Relaxed crystal structures

BN (F-43m), relaxed in HSE06+D3:
{"group": "F-43m", "cell": {"a": 3.58}, "sites": [["B", "4a", 0, 0, 0], ["N", "4c", 0.25, 0.25, 0.25]]}

BeB12N2 (C2/c), relaxed in r2SCAN+rVV10:
{"group": "C2/c", "cell": {"a": 9.474, "b": 5.419, "c": 8.849, "beta": 111.23}, "sites": [["Be", "4e", 0, 0.1224, 0.25], ["B", "8f", 0.0854, 0.2414, 0.8323], ["B", "8f", 0.0885, 0.2526, 0.0379], ["B", "8f", 0.1457, 0.4861, 0.4548], ["B", "8f", 0.1553, 0.014, 0.4732], ["B", "8f", 0.251, 0.0763, 0.8364], ["B", "8f", 0.2456, 0.4049, 0.8258], ["N", "8f", 0.0575, 0.2466, 0.4273]]}

BeB12N2 (C2/c), relaxed in r2SCAN+rVV10:
{"group": "C2/c", "cell": {"a": 8.856, "b": 5.419, "c": 10.374, "beta": 121.6}, "sites": [["Be", "4e", 0, 0.6247, 0.25], ["B", "8f", 0.0031, 0.0043, 0.8352], ["B", "8f", 0.1668, 0.1664, 1], ["B", "8f", 0.1677, 0.8377, 0.9964], ["B", "8f", 0.1993, 0.0014, 0.1615], ["B", "8f", 0.9339, 0.2634, 0.9047], ["B", "8f", 0.9391, 0.7359, 0.8964], ["N", "8f", 0.3802, 0.9966, 0.8077]]}

B4C (P21/m), relaxed in r2SCAN+rVV10:
{"group": "P2_1/m", "cell": {"a": 8.745, "b": 5.591, "c": 5.041, "beta": 118.78}, "sites": [["C", "2e", 0.2553, 0.25, 0.6817], ["B", "2e", 0.2441, 0.25, 0.3447], ["B", "4f", 0.4162, 0.4122, 0.9943], ["B", "4f", 0.0841, 0.4113, 0.0144], ["B", "2e", 0.4415, 0.25, 0.3193], ["B", "2e", 0.0579, 0.25, 0.6878], ["B", "4f", 0.1905, 0.5064, 0.8062], ["B", "4f", 0.3088, 0.5048, 0.2017], ["C", "2e", 0.6278, 0.25, 0.612], ["C", "2e", 0.8725, 0.25, 0.3896], ["B", "2e", 0.7513, 0.25, 0.5047]]}

LiB13C2 (Imma), relaxed in rev-vdW-DF2:
{"group": "Imma", "cell": {"a": 5.667, "b": 10.815, "c": 8.033}, "sites": [["Li", "4e", 0, 0.25, 0.693], ["B", "8h", 0, 0.1671, 0.988], ["B", "8h", 0, 0.0737, 0.1772], ["B", "16j", 0.2531, 0.0718, 0.0515], ["B", "16j", 0.1605, 0.0695, 0.8405], ["B", "4e", 0, 0.25, 0.3636], ["C", "8h", 0, 0.1191, 0.3703]]}

MgB12C2 (Imma), relaxed in rev-vdW-DF2:
{"group": "Imma", "cell": {"a": 5.606, "b": 9.803, "c": 7.928}, "sites": [["Mg", "4e", 0, 0.25, 0.6391], ["B", "8h", 0, 0.1671, 0.9797], ["B", "8h", 0, 0.0938, 0.1816], ["B", "16j", 0.2609, 0.0852, 0.0521], ["B", "16j", 0.1618, 0.0644, 0.8395], ["C", "8h", 0, 0.1623, 0.3708]]}

B13CN (P21/m), relaxed in r2SCAN+rVV10:
{"group": "P2_1/m", "cell": {"a": 8.756, "b": 5.558, "c": 5.185, "beta": 120.32}, "sites": [["B", "2e", 0.2571, 0.25, 0.6778], ["B", "2e", 0.2477, 0.25, 0.3387], ["B", "4f", 0.4192, 0.4129, 0.9995], ["B", "4f", 0.084, 0.4128, 0.0088], ["B", "2e", 0.4472, 0.25, 0.32], ["B", "2e", 0.0561, 0.25, 0.6884], ["B", "4f", 0.1909, 0.5058, 0.8068], ["B", "4f", 0.3111, 0.5049, 0.1973], ["N", "2e", 0.6354, 0.25, 0.6157], ["C", "2e", 0.8655, 0.25, 0.385], ["B", "2e", 0.7503, 0.25, 0.504]]}

B4C (P-1), relaxed in r2SCAN+rVV10:
{"group": "P-1", "cell": {"a": 10.379, "b": 5.188, "c": 5.043, "alpha": 66.05, "beta": 66.04, "gamma": 65.2}, "sites": [["C", "2i", 0.2527, 0.0043, 0.3149], ["B", "2i", 0.2471, 0.993, 0.6519], ["B", "2i", 0.4142, 0.0042, 0.0031], ["B", "2i", 0.2516, 0.3261, 0.0057], ["B", "2i", 0.2472, 0.6706, 0.9857], ["B", "2i", 0.0864, 0.9952, 0.9832], ["B", "2i", 0.3453, 0.1922, 0.6781], ["B", "2i", 0.1531, 0.8082, 0.3099], ["B", "2i", 0.3477, 0.6851, 0.1908], ["B", "2i", 0.0922, 0.1951, 0.1916], ["B", "2i", 0.4071, 0.8023, 0.7958], ["B", "2i", 0.1514, 0.3143, 0.7954], ["C", "2i", 0.4369, 0.3846, 0.3863], ["C", "2i", 0.9408, 0.3715, 0.3905], ["B", "1h", 0.5, 0.5, 0.5], ["B", "1g", 0, 0.5, 0.5]]}

NaB13C2 (Imma), relaxed in rev-vdW-DF2:
{"group": "Imma", "cell": {"a": 5.662, "b": 10.925, "c": 8.079}, "sites": [["Na", "4e", 0, 0.25, 0.659], ["B", "8h", 0, 0.1665, 0.9859], ["B", "8h", 0, 0.0742, 0.1756], ["B", "16j", 0.2536, 0.0717, 0.0513], ["B", "16j", 0.1611, 0.0669, 0.8406], ["B", "4e", 0, 0.25, 0.3544], ["C", "8h", 0, 0.1202, 0.3684]]}

B4C (C2), relaxed in r2SCAN+rVV10:
{"group": "C2", "cell": {"a": 9.683, "b": 5.578, "c": 8.581, "beta": 111.04}, "sites": [["C", "4c", 0.7514, 0.1555, 0.4168], ["B", "4c", 0.7464, 0.8347, 0.0799], ["B", "4c", 0.752, 0.8305, 0.4274], ["B", "4c", 0.9134, -0.0019, 0.4223], ["B", "4c", 0.5857, 0.9951, 0.0802], ["B", "4c", 0.7463, 0.1559, 0.0795], ["B", "4c", 0.8453, 0.7421, 0.2895], ["B", "4c", 0.6511, 0.2512, 0.2138], ["B", "4c", 0.5906, 0.9944, 0.2909], ["B", "4c", 0.8458, 0.2518, 0.2873], ["B", "4c", 0.6518, 0.7398, 0.2154], ["B", "4c", 0.9051, 0.9951, 0.212], ["C", "4c", 0.9408, -0.0056, 0.8201], ["C", "4c", 0.9374, 0.4972, 0.3238], ["B", "2a", 0, -0.0038, 0], ["B", "2b", 0, 0.497, 0.5]]}
